Crystal record: Gd2S2Te (P-3m1)

Gd2S2Te was built from Ac2S2Te (P-3m1; itself a constructed crystal) by replacing Ac by Gd.

VASP relaxed the cell in PBEsol, with PBE PAW potentials (S, Te, Gd), a 500 eV cutoff, Gaussian smearing of 0.02 eV. That geometry also served for the hybrid HSE06 (VASP).

Computing times, on virtual CPUs of a shared Intel Xeon server
Method | k-points | One run
PBEsol (VASP) | 6×6×3 | 5.8 min on 2 CPUs
r2SCAN (VASP) | 6×6×3 | 3.2 min on 6 CPUs
CAM-B3LYP (VASP) | 3×3×2 | 6.4 min on 8 CPUs
HSE06 (VASP) | 3×3×2 | 4.4 min on 8 CPUs
One run is the wall time to compute the 5-atom cell from scratch, at fixed geometry with those k-points, plus any analysis of its bands, orbitals and charges, which differs between methods.

Spin-orbit coupling is left out of the properties listed below, though the crystal holds Te. The formation energy's elemental references include the S8 molecule. PBEsol: Without U the 4f levels lie too near the Fermi level. HSE06: An open 4f shell can settle in one of several states. The spins were started parallel, and another order may lie lower.

The crystal is trigonal (P-3m1). Its primitive cell in JSON:
{"lattice_angstrom": [[4.4787, 0.0, 0.0], [-2.2394, 3.8787, 0.0], [0.0, 0.0, 7.5199]], "species": ["S", "S", "Te", "Gd", "Gd"], "fractional": [[0.3333, 0.6667, 0.6355], [0.6667, 0.3333, 0.3645], [0.0, 0.0, 0.0], [0.3333, 0.6667, 0.2671], [0.6667, 0.3333, 0.7329]]}

Band gap (eV): PBEsol gives 0.88, HSE06 gives 2.12
Formation energy (eV/atom): PBEsol gives −1.920
Spin moment per atom (μB): PBEsol gives 2.80, HSE06 gives 2.80
Volume per atom (Å³): PBEsol gives 26.13

In PBEsol the valence edge is mainly S p and Te p; the conduction edge is mainly Gd f. CAM-B3LYP typically makes a semiconductor's gap 2.5 eV too wide. The hybrid CAM-B3LYP in the program VASP disagrees on the band gap, giving 4.82 eV.

At 0 K, r2SCAN in the program VASP finds no imaginary vibration at the zone centre.